Relaxed structures from a DFT study of these cases:
- Mo(C6H6)2 adsorbed on a full inhibitor layer of bis(dimethylamino)dimethylsilane (bound by SiMe2(NMe2)2 + H* → SiC4H12N* + C2H7N; 2.1 per nm²) on amorphous SiO2 with 4.1 OH per nm²
- the reaction [C4H12NSi]* + Mo(C6H6)2 → [C4H12NSi]Mo(C6H6)* + C6H6 at a full inhibitor layer of bis(dimethylamino)dimethylsilane (bound by SiMe2(NMe2)2 + H* → SiC4H12N* + C2H7N; 2.1 per nm²) on amorphous SiO2 with 4.1 OH per nm²
- the reaction O-H* + Mo(C6H6)2 → O-Mo(C6H6)(C6H6·H)* at a full inhibitor layer of bis(dimethylamino)dimethylsilane (bound by SiMe2(NMe2)2 + H* → SiC4H12N* + C2H7N; 2.1 per nm²) on amorphous SiO2 with 4.1 OH per nm²
- Mo(C6H6)2 adsorbed on a full inhibitor layer of bis(dimethylamino)dimethylsilane (bound by SiMe2(NMe2)2 + H* → SiC4H12N* + C2H7N; 2.1 per nm²), less one molecule per cell, on amorphous SiO2 with 4.1 OH per nm²
- the reaction O-H* + Mo(C6H6)2 → O-Mo(C6H6)(C6H6·H)* at a full inhibitor layer of bis(dimethylamino)dimethylsilane (bound by SiMe2(NMe2)2 + H* → SiC4H12N* + C2H7N; 2.1 per nm²), less one molecule per cell, on amorphous SiO2 with 4.1 OH per nm²
- the reaction [C4H12NSi]* + Mo(C6H6)2 → [C4H12NSi]Mo(C6H6)* + C6H6 at a full inhibitor layer of bis(dimethylamino)dimethylsilane (bound by SiMe2(NMe2)2 + H* → SiC4H12N* + C2H7N; 2.1 per nm²), less one molecule per cell, on amorphous SiO2 with 4.1 OH per nm²

They can include metastable forms and reference structures, such as a clean host or a free molecule. Learned potentials proposed many of the starting structures, and made any amorphous part.

A slab (C20H46MoN2O60Si31), relaxed in r2SCAN+rVV10 with the first 34 atoms held:
160
Lattice="12.0481 0 0 -0.1842 12.0409 0 0 0 27.5" pbc="T T F"
H 6.495 8.504 6
H 1.397 2.37 6.221
H 5.891 4.253 6.189
H 11.44 11.547 6.235
O 0.269 11.591 6.618
O 0.771 2.226 6.933
O 8.161 3.645 7.092
H 10.633 4.226 7.212
Si 6.606 3.958 7.436
Si 6.571 8.685 7.449
Si 0.771 0.764 7.654
O 7.192 10.182 7.743
H 2.94 4.14 7.884
Si 9.444 3.98 8.027
O 5.941 2.668 8.148
O 7.549 7.546 8.092
O 5.076 8.57 8.086
O 2.237 0.405 8.21
O 6.488 5.182 8.481
O 9.145 0.083 8.704
O 11.695 0.874 8.784
O 9.067 5.368 8.81
O 3.884 10.753 8.875
O 9.703 2.679 8.951
Si 7.654 6.183 8.968
Si 7.948 10.878 9
Si 3.326 0.06 9.347
Si 10.2 1.178 9.301
Si 4.285 9.267 9.312
O 8.806 9.659 9.647
O 2.968 8.441 9.835
O 6.863 11.426 10.101
O 5.329 9.28 10.562
O 2.308 11.819 10.685
Si 2.992 4.305 9.336
O 2.947 5.898 9.5
O 4.466 1.173 9.665
Si 5.356 2.529 9.666
O 4.371 3.762 9.979
O 1.793 3.597 10.168
O 7.316 6.47 10.515
Si 2.824 7.036 10.611
O 6.523 2.664 10.797
O 10.367 1.108 10.899
Si 9.207 9.499 11.218
O 1.411 6.808 11.392
O 10.684 10.054 11.486
O 11.745 3.278 11.601
O 4.137 7.038 11.583
Si 1.311 3.319 11.692
O 9.031 7.984 11.728
Si 7.111 11.507 11.707
O 9.054 3.186 11.778
Si 10.46 2.355 11.942
Si 4.997 8.391 11.913
O 7.973 0.883 11.97
Si 7.616 2.451 11.98
Si 7.7 7.083 11.951
Si 2.039 0.305 12.133
O 8.173 10.367 12.111
O 2.008 1.936 12.22
O 0.358 11.845 12.387
O 6.428 7.945 12.517
O 1.728 4.569 12.682
Si 11.461 10.611 12.791
O 5.891 11.37 12.764
Si 1.197 6.106 12.858
O 4.036 9.243 12.888
O 8.03 5.93 13.011
O 0.347 9.353 13.218
O 2.833 11.624 13.21
O 10.729 1.779 13.406
O 7.091 2.738 13.49
H 4.85 5.799 13.561
O 11.782 6.056 13.577
O 1.974 7.18 13.823
Si 3.416 10.297 13.944
O 10.444 11.193 13.921
H 5.167 4.136 14.043
Si 1.175 8.524 14.335
C 4.786 5.098 14.394
Si 5.967 11.33 14.42
Si 10.319 0.677 14.525
Si 8.544 5.811 14.544
H 7.976 10.355 14.479
H 3.725 4.984 14.629
O 8.702 0.849 14.67
Si 7.424 1.825 14.825
H 0.881 2.029 14.766
O 9.289 4.402 14.776
O 9.671 6.969 14.829
O 2.309 9.538 14.871
O 7.134 10.344 14.946
O 6.183 0.797 14.998
Si 11.246 6.64 15.027
O 4.575 10.726 14.964
H 1.386 11.725 15.044
H 2.582 2.269 15.128
H 8.88 3.812 15.437
O 0.053 8.001 15.38
C 1.64 1.856 15.529
O 7.3 6.037 15.546
C 1.719 0.391 15.841
O 11.034 0.966 15.884
Si 5.717 5.726 15.859
H 5.041 8.088 15.851
O 7.614 2.768 16.115
H 4.155 3.308 16.276
O 11.486 5.658 16.278
H 6.867 3.411 16.415
C 4.986 7.271 16.575
H 0.624 3.433 16.714
H 10.587 9.743 16.667
C 1.205 2.524 16.795
H 3.934 7.128 16.838
N 5.783 4.409 17.039
C 2.104 11.97 17.026
H 2.48 10.959 17.121
C 4.599 3.573 17.234
H 8.984 11.597 17.164
H 8.982 6.911 17.295
Mo 0.076 0.287 17.496
H 5.524 7.597 17.468
C 10.757 10.419 17.493
H 4.881 2.642 17.737
H 3.839 4.072 17.847
C 9.817 11.427 17.836
Si 11.435 5.653 17.928
C 1.592 2.063 18.026
H 10.883 3.201 18.037
H 9.451 4.21 17.998
H 1.746 4.953 17.974
H 0.546 9.444 18.126
C 2.198 0.77 18.168
H 7.279 5.367 18.16
C 6.408 4.734 18.321
C 9.265 7.303 18.272
H 9.044 8.377 18.269
C -0.137 10.26 18.318
C 10.464 4.138 18.408
H 1.583 6.655 18.398
C 1.146 5.663 18.544
N 10.675 7.079 18.544
C 10.252 0.346 18.833
H 6.74 3.816 18.816
H 1.37 2.635 18.921
H 9.567 1.166 18.997
H 5.715 5.256 18.994
H 8.621 6.837 19.035
H 2.595 0.459 19.123
C 0.02 11.099 19.447
H 10.373 4.068 19.497
C 11.438 0.212 19.62
H 1.234 5.407 19.602
C 11.012 7.54 19.881
H 10.688 8.577 20.008
H 0.917 11 20.046
H 0.04 7.506 20.05
H 11.636 0.903 20.429
H 10.521 6.944 20.67

A slab (C20H46MoN2O60Si31), relaxed in r2SCAN+rVV10 with the first 34 atoms held:
160
Lattice="12.0481 0 0 -0.1842 12.0409 0 0 0 27.5" pbc="T T F"
H 6.495 8.504 6
H 1.397 2.37 6.221
H 5.891 4.253 6.189
H 11.44 11.547 6.235
O 0.269 11.591 6.618
O 0.771 2.226 6.933
O 8.161 3.645 7.092
H 10.633 4.226 7.212
Si 6.606 3.958 7.436
Si 6.571 8.685 7.449
Si 0.771 0.764 7.654
O 7.192 10.182 7.743
H 2.94 4.14 7.884
Si 9.444 3.98 8.027
O 5.941 2.668 8.148
O 7.549 7.546 8.092
O 5.076 8.57 8.086
O 2.237 0.405 8.21
O 6.488 5.182 8.481
O 9.145 0.083 8.704
O 11.695 0.874 8.784
O 9.067 5.368 8.81
O 3.884 10.753 8.875
O 9.703 2.679 8.951
Si 7.654 6.183 8.968
Si 7.948 10.878 9
Si 3.326 0.06 9.347
Si 10.2 1.178 9.301
Si 4.285 9.267 9.312
O 8.806 9.659 9.647
O 2.968 8.441 9.835
O 6.863 11.426 10.101
O 5.329 9.28 10.562
O 2.308 11.819 10.685
Si 2.993 4.306 9.336
O 2.95 5.899 9.501
O 4.466 1.172 9.664
Si 5.357 2.528 9.666
O 4.372 3.762 9.979
O 1.793 3.6 10.168
O 7.313 6.471 10.514
Si 2.824 7.036 10.612
O 6.522 2.661 10.8
O 10.367 1.108 10.898
Si 9.207 9.498 11.217
O 1.412 6.808 11.394
O 10.685 10.05 11.481
O 11.745 3.279 11.6
O 4.136 7.04 11.586
Si 1.31 3.321 11.692
O 9.029 7.982 11.727
Si 7.113 11.506 11.707
O 9.054 3.186 11.776
Si 10.46 2.356 11.941
Si 7.697 7.083 11.95
Si 4.996 8.394 11.915
O 7.976 0.882 11.971
Si 7.617 2.449 11.982
Si 2.038 0.306 12.132
O 8.174 10.366 12.111
O 2.007 1.938 12.219
O 0.355 11.847 12.381
O 6.427 7.947 12.518
O 1.727 4.569 12.683
Si 11.463 10.609 12.784
O 5.892 11.37 12.765
Si 1.197 6.107 12.859
O 4.035 9.247 12.888
O 8.025 5.927 13.008
O 0.357 9.355 13.208
O 2.828 11.628 13.214
O 10.728 1.778 13.404
O 7.099 2.735 13.495
H 4.847 5.79 13.565
O 11.781 6.058 13.576
O 1.975 7.181 13.825
Si 3.414 10.301 13.946
O 10.445 11.187 13.914
H 5.168 4.128 14.05
Si 1.176 8.527 14.332
C 4.786 5.09 14.4
Si 5.969 11.328 14.421
Si 10.327 0.671 14.521
Si 8.542 5.813 14.539
H 7.973 10.342 14.475
H 3.726 4.975 14.637
O 8.711 0.843 14.679
Si 7.434 1.821 14.829
H 0.889 2.031 14.758
O 9.291 4.406 14.774
O 9.666 6.975 14.817
O 2.307 9.542 14.873
O 7.133 10.338 14.945
O 6.191 0.795 15.001
Si 11.241 6.649 15.022
O 4.574 10.73 14.964
H 2.589 2.285 15.115
H 1.397 11.738 15.081
H 8.883 3.815 15.435
O 0.047 8.01 15.372
C 1.649 1.877 15.525
O 7.3 6.04 15.543
C 1.734 0.419 15.865
O 11.061 0.954 15.87
Si 5.719 5.723 15.862
H 5.026 8.079 15.852
O 7.625 2.765 16.118
H 4.162 3.305 16.295
O 11.475 5.674 16.279
H 6.878 3.408 16.417
C 4.983 7.264 16.579
H 0.639 3.482 16.679
C 1.214 2.57 16.777
H 10.757 9.682 16.839
H 3.934 7.114 16.852
N 5.796 4.408 17.043
H 9.043 11.492 17.107
C 2.111 12.018 17.059
C 4.612 3.574 17.249
H 2.484 11.007 17.173
H 8.992 6.942 17.272
Mo 0.08 0.351 17.523
H 5.527 7.597 17.466
C 10.851 10.437 17.606
H 4.895 2.646 17.755
C 9.851 11.416 17.826
H 3.856 4.078 17.864
H 1.767 5.029 17.945
Si 11.447 5.694 17.93
C 1.605 2.133 18.016
H 9.49 4.216 18.02
H 10.942 3.238 18.104
C 2.204 0.841 18.185
H 7.303 5.364 18.151
H 9.039 8.409 18.245
C 6.43 4.736 18.32
C 9.267 7.337 18.25
C 10.498 4.177 18.444
H 1.583 6.729 18.371
H 0.652 9.62 18.414
C 1.164 5.731 18.523
N 10.676 7.122 18.532
C -0.084 10.408 18.506
C 10.192 0.424 18.752
H 9.471 1.227 18.8
H 6.76 3.819 18.819
H 1.384 2.722 18.9
H 5.743 5.266 18.994
H 8.621 6.868 19.01
H 2.603 0.55 19.145
H 10.396 4.135 19.533
C 11.335 0.418 19.611
H 1.271 5.476 19.58
C -0.027 11.334 19.575
C 10.998 7.576 19.875
H 10.68 8.615 20.002
H 0.023 7.534 20.059
H 0.836 11.323 20.23
H 11.451 1.178 20.372
H 10.491 6.981 20.654

A slab (C8H34N2O60Si31), relaxed in r2SCAN+rVV10 with the first 34 atoms held:
135
Lattice="12.0481 0 0 -0.1842 12.0409 0 0 0 27.5" pbc="T T F"
H 6.495 8.504 6
H 1.397 2.37 6.221
H 5.891 4.253 6.189
H 11.44 11.547 6.235
O 0.269 11.591 6.618
O 0.771 2.226 6.933
O 8.161 3.645 7.092
H 10.633 4.226 7.212
Si 6.606 3.958 7.436
Si 6.571 8.685 7.449
Si 0.771 0.764 7.654
O 7.192 10.182 7.743
H 2.94 4.14 7.884
Si 9.444 3.98 8.027
O 5.941 2.668 8.148
O 7.549 7.546 8.092
O 5.076 8.57 8.086
O 2.237 0.405 8.21
O 6.488 5.182 8.481
O 9.145 0.083 8.704
O 11.695 0.874 8.784
O 9.067 5.368 8.81
O 3.884 10.753 8.875
O 9.703 2.679 8.951
Si 7.654 6.183 8.968
Si 7.948 10.878 9
Si 3.326 0.06 9.347
Si 10.2 1.178 9.301
Si 4.285 9.267 9.312
O 8.806 9.659 9.647
O 2.968 8.441 9.835
O 6.863 11.426 10.101
O 5.329 9.28 10.562
O 2.308 11.819 10.685
Si 3.018 4.295 9.331
O 3.005 5.889 9.476
O 4.473 1.165 9.662
Si 5.366 2.515 9.664
O 4.389 3.749 9.991
O 1.812 3.579 10.144
O 7.319 6.453 10.525
Si 2.843 7.026 10.58
O 6.555 2.633 10.777
O 10.342 1.073 10.898
Si 9.187 9.486 11.223
O 1.397 6.806 11.284
O 11.74 3.253 11.534
O 10.658 10.033 11.52
O 4.126 7.038 11.586
Si 1.309 3.306 11.661
O 9.011 7.971 11.735
Si 7.087 11.49 11.708
O 9.069 3.159 11.836
Si 10.488 2.317 11.921
Si 4.967 8.404 11.92
O 7.968 0.857 12.018
Si 7.604 2.419 11.992
Si 7.67 7.09 11.964
Si 2.003 0.282 12.14
O 8.142 10.348 12.109
O 1.969 1.919 12.218
O 0.314 11.816 12.351
O 6.404 7.963 12.513
O 1.69 4.582 12.621
Si 1.152 6.123 12.741
O 5.842 11.368 12.73
Si 11.417 10.609 12.827
O 3.995 9.259 12.879
O 7.972 5.973 13.071
O 11.689 6.127 13.342
O 0.248 9.353 13.34
O 2.734 11.603 13.267
O 10.771 1.803 13.407
O 7.076 2.775 13.478
H 9.305 3.863 13.573
H 5.236 5.484 13.552
O 1.926 7.166 13.737
O 10.382 11.243 13.919
Si 3.363 10.277 13.974
Si 1.133 8.465 14.369
Si 5.935 11.34 14.391
Si 10.313 0.716 14.526
H 4.862 4.026 14.455
O 9.309 4.214 14.474
C 4.826 5.115 14.495
H 3.78 5.429 14.531
Si 8.561 5.656 14.548
H 7.982 10.418 14.454
O 8.737 1.005 14.759
Si 7.382 1.898 14.85
O 6.195 0.806 14.948
H 1.053 2.682 14.882
Si 11.298 6.451 14.919
O 2.28 9.476 14.892
O 7.126 10.374 14.89
O 4.546 10.744 14.948
O 9.705 6.734 14.983
H 5.861 8.137 15.083
H 2.417 3.765 15.187
O 0.069 7.795 15.397
C 1.647 3.158 15.665
O 7.401 5.585 15.657
O 11.72 5.225 15.849
O 11.178 0.863 15.859
Si 5.751 5.846 15.926
C 5.536 7.679 16.019
H 7.511 3.747 16.103
H 2.151 2.364 16.221
O 7.303 2.804 16.167
H 4.488 7.944 16.179
H 11.203 1.74 16.345
H 4.534 3.321 16.551
Si 0.542 4.171 16.749
H 6.127 8.15 16.805
H 9.733 4.246 17.103
N 5.278 5.102 17.391
N 11.43 3.063 17.465
C 4.774 3.747 17.523
H 2.291 5.701 17.593
C 10.127 3.587 17.875
H 9.42 2.764 18.008
H 5.509 3.087 17.997
C 1.445 5.166 18.035
H 3.864 3.741 18.135
H 0.921 1.821 18.208
C 11.99 2.198 18.509
H 0.776 5.906 18.48
H 6.01 6.686 18.567
H 11.339 1.334 18.663
C 5.643 5.666 18.676
H 10.187 4.145 18.819
H 1.839 4.543 18.84
H 6.426 5.073 19.17
H 4.775 5.69 19.348
H 0.048 2.725 19.466

A slab (C20H46MoN2O60Si31), relaxed in r2SCAN+rVV10 with the first 34 atoms held:
160
Lattice="12.0481 0 0 -0.1842 12.0409 0 0 0 27.5" pbc="T T F"
H 6.495 8.504 6
H 1.397 2.37 6.221
H 5.891 4.253 6.189
H 11.44 11.547 6.235
O 0.269 11.591 6.618
O 0.771 2.226 6.933
O 8.161 3.645 7.092
H 10.633 4.226 7.212
Si 6.606 3.958 7.436
Si 6.571 8.685 7.449
Si 0.771 0.764 7.654
O 7.192 10.182 7.743
H 2.94 4.14 7.884
Si 9.444 3.98 8.027
O 5.941 2.668 8.148
O 7.549 7.546 8.092
O 5.076 8.57 8.086
O 2.237 0.405 8.21
O 6.488 5.182 8.481
O 9.145 0.083 8.704
O 11.695 0.874 8.784
O 9.067 5.368 8.81
O 3.884 10.753 8.875
O 9.703 2.679 8.951
Si 7.654 6.183 8.968
Si 7.948 10.878 9
Si 3.326 0.06 9.347
Si 10.2 1.178 9.301
Si 4.285 9.267 9.312
O 8.806 9.659 9.647
O 2.968 8.441 9.835
O 6.863 11.426 10.101
O 5.329 9.28 10.562
O 2.308 11.819 10.685
Si 3.014 4.289 9.328
O 3.016 5.884 9.463
O 4.476 1.161 9.661
Si 5.365 2.514 9.664
O 4.381 3.741 9.994
O 1.799 3.57 10.128
O 7.318 6.438 10.534
Si 2.848 7.02 10.567
O 6.555 2.638 10.776
O 10.349 1.101 10.902
Si 9.179 9.472 11.226
O 1.4 6.793 11.26
O 10.655 10.006 11.525
O 11.736 3.276 11.56
O 4.126 7.031 11.581
Si 1.309 3.303 11.652
O 8.989 7.959 11.744
Si 7.094 11.493 11.706
Si 10.479 2.338 11.937
O 9.057 3.177 11.873
Si 4.95 8.407 11.911
O 7.982 0.861 11.997
Si 7.599 2.419 11.995
Si 7.64 7.088 11.976
Si 1.992 0.274 12.137
O 8.144 10.347 12.108
O 1.948 1.909 12.208
O 0.311 11.786 12.352
O 6.385 7.981 12.512
O 1.745 4.572 12.594
Si 1.191 6.107 12.72
O 5.851 11.383 12.731
O 3.969 9.28 12.839
Si 11.414 10.581 12.833
O 7.885 5.996 13.133
O 11.734 6.083 13.317
O 2.726 11.616 13.274
O 10.758 1.812 13.423
O 0.226 9.319 13.361
O 7.043 2.739 13.48
O 1.963 7.156 13.706
H 9.191 3.884 13.797
O 10.376 11.231 13.916
Si 3.35 10.278 13.959
H 4.938 4.893 14.391
Si 1.152 8.436 14.362
Si 5.928 11.325 14.389
Si 10.297 0.7 14.521
H 7.994 10.433 14.518
Si 8.517 5.801 14.614
O 8.71 0.972 14.719
O 9.093 4.276 14.676
Si 7.353 1.853 14.842
O 9.761 6.804 14.841
H 5.412 8.078 14.781
Si 11.326 6.419 14.886
O 2.286 9.458 14.868
O 7.112 10.357 14.895
O 4.541 10.727 14.928
O 6.16 0.784 14.977
H 1.029 2.469 14.962
H 2.253 3.738 14.963
O 0.133 7.721 15.399
C 4.82 4.888 15.48
C 1.629 3.118 15.605
H 3.77 5.105 15.692
H 5.05 3.886 15.841
O 11.652 5.146 15.792
O 7.456 6.005 15.819
C 5.214 7.88 15.834
O 11.127 0.849 15.871
H 4.136 7.955 15.995
H 8.014 3.442 16.142
H 2.297 2.481 16.19
O 7.324 2.767 16.168
Si 5.848 6.214 16.257
H 1.475 0.168 16.427
H 11.181 1.722 16.38
H 5.716 8.658 16.408
H 9.733 8.842 16.478
Si 0.522 4.13 16.695
C 1.616 11.468 17.149
H 3.844 0.097 17.185
H 9.785 4.269 17.246
H 11.708 10.59 17.314
H 2.007 5.957 17.436
N 11.46 3.008 17.465
C 9.472 8.547 17.489
H 7.709 9.811 17.557
C 0.693 10.55 17.64
C 2.939 11.428 17.574
H 11.147 7.157 17.697
C 10.181 3.533 17.948
H 6.63 4.067 17.862
C 1.456 5.153 17.934
N 6.015 6.11 18.001
H 9.462 2.716 18.065
Mo 8.129 6.887 18.085
C 8.313 9.092 18.099
H 1.018 1.818 18.173
C 10.258 7.564 18.162
C 0.042 2.176 18.503
H 2.173 4.547 18.494
C 6.67 4.919 18.541
H 4.689 7.67 18.453
C 3.346 10.455 18.482
H 0.778 5.625 18.649
C 1.097 9.582 18.552
H 11.474 1.295 18.7
H 7.773 5.088 18.841
H 4.379 10.42 18.811
H 10.284 4.04 18.916
H 4.091 6.067 18.935
C 4.981 6.702 18.858
H 0.371 8.876 18.937
C 2.424 9.535 18.971
H 0.167 2.729 19.442
C 9.85 7.112 19.447
C 7.906 8.62 19.384
H 6.22 4.631 19.493
H 2.736 8.785 19.691
H 6.989 8.991 19.832
H 10.412 6.327 19.943
H 5.399 6.866 19.853
C 8.688 7.651 20.075
H 8.371 7.282 21.045

A slab (C14H40MoN2O60Si31), relaxed in r2SCAN+rVV10 with the first 34 atoms held:
148
Lattice="12.0481 0 0 -0.1842 12.0409 0 0 0 27.5" pbc="T T F"
H 6.495 8.504 6
H 1.397 2.37 6.221
H 5.891 4.253 6.189
H 11.44 11.547 6.235
O 0.269 11.591 6.618
O 0.771 2.226 6.933
O 8.161 3.645 7.092
H 10.633 4.226 7.212
Si 6.606 3.958 7.436
Si 6.571 8.685 7.449
Si 0.771 0.764 7.654
O 7.192 10.182 7.743
H 2.94 4.14 7.884
Si 9.444 3.98 8.027
O 5.941 2.668 8.148
O 7.549 7.546 8.092
O 5.076 8.57 8.086
O 2.237 0.405 8.21
O 6.488 5.182 8.481
O 9.145 0.083 8.704
O 11.695 0.874 8.784
O 9.067 5.368 8.81
O 3.884 10.753 8.875
O 9.703 2.679 8.951
Si 7.654 6.183 8.968
Si 7.948 10.878 9
Si 3.326 0.06 9.347
Si 10.2 1.178 9.301
Si 4.285 9.267 9.312
O 8.806 9.659 9.647
O 2.968 8.441 9.835
O 6.863 11.426 10.101
O 5.329 9.28 10.562
O 2.308 11.819 10.685
Si 3.018 4.292 9.33
O 3.005 5.887 9.472
O 4.473 1.164 9.661
Si 5.366 2.514 9.663
O 4.39 3.748 9.991
O 1.812 3.572 10.14
O 7.322 6.448 10.53
Si 2.844 7.024 10.577
O 6.561 2.629 10.768
O 10.344 1.081 10.899
Si 9.184 9.485 11.226
O 1.4 6.801 11.284
O 11.745 3.261 11.544
O 10.658 10.023 11.53
O 4.128 7.033 11.584
Si 1.316 3.304 11.662
O 9.003 7.971 11.74
Si 7.086 11.498 11.704
O 9.069 3.166 11.836
Si 10.489 2.324 11.924
Si 4.964 8.402 11.917
O 7.968 0.862 12.031
Si 7.603 2.426 11.99
Si 7.662 7.089 11.971
Si 2.001 0.276 12.142
O 8.138 10.352 12.104
O 1.965 1.913 12.217
O 0.315 11.805 12.367
O 6.398 7.966 12.519
O 1.725 4.579 12.613
Si 1.18 6.118 12.746
O 5.825 11.379 12.705
Si 11.401 10.61 12.844
O 3.99 9.256 12.872
O 7.951 5.986 13.098
O 2.742 11.604 13.268
O 10.761 1.811 13.41
O 11.728 6.094 13.365
O 0.223 9.356 13.385
O 7.06 2.8 13.465
H 9.297 3.858 13.598
O 1.947 7.18 13.725
O 10.337 11.257 13.903
Si 3.371 10.278 13.971
Si 1.144 8.465 14.38
H 8.013 10.476 14.369
Si 5.939 11.362 14.364
Si 10.29 0.729 14.531
O 9.283 4.213 14.497
H 4.67 5.318 14.615
Si 8.586 5.678 14.556
O 8.724 1.067 14.786
Si 7.346 1.929 14.845
O 7.173 10.441 14.837
O 6.171 0.825 14.921
H 1.1 2.625 14.934
Si 11.328 6.435 14.935
O 9.742 6.75 14.943
O 2.294 9.478 14.895
O 4.57 10.732 14.935
H 2.368 3.844 15.119
H 5.991 8.318 15.127
O 0.114 7.763 15.42
C 1.683 3.194 15.663
C 4.691 5.226 15.706
O 7.459 5.614 15.705
O 11.178 0.84 15.847
O 11.692 5.203 15.883
H 4.795 4.166 15.95
H 7.461 3.769 16.071
H 3.728 5.578 16.081
H 2.289 2.48 16.227
O 7.194 2.843 16.154
C 5.858 8.048 16.179
H 11.224 1.709 16.355
Si 6.089 6.234 16.397
H 4.832 8.332 16.441
H 9.521 8.94 16.424
H 6.585 8.869 16.61
Si 0.538 4.146 16.761
H 9.733 4.12 17.073
N 11.457 2.993 17.452
C 9.198 8.881 17.457
H 8.318 10.872 17.474
H 1.989 5.93 17.663
H 9.955 6.849 17.751
C 10.145 3.493 17.861
H 9.46 2.655 18.021
C 1.389 5.124 18.093
N 6.267 6.062 18.149
C 8.528 9.985 18.059
H 0.963 1.761 18.181
H 7.896 4.752 18.209
C 9.433 7.685 18.206
Mo 7.295 8.1 18.187
C -0.011 2.137 18.497
H 4.541 7.243 18.508
H 6.34 3.969 18.577
H 11.39 1.273 18.666
H 2.045 4.502 18.705
C 6.937 4.881 18.702
H 10.194 4.08 18.79
H 4.308 5.513 18.813
H 0.652 5.591 18.753
C 5.025 6.339 18.891
H 0.108 2.673 19.448
C 7.987 9.851 19.358
C 8.973 7.599 19.552
H 7.123 5.046 19.766
H 7.398 10.655 19.783
H 5.26 6.5 19.946
H 9.098 6.674 20.107
C 8.217 8.657 20.119
H 7.806 8.56 21.117
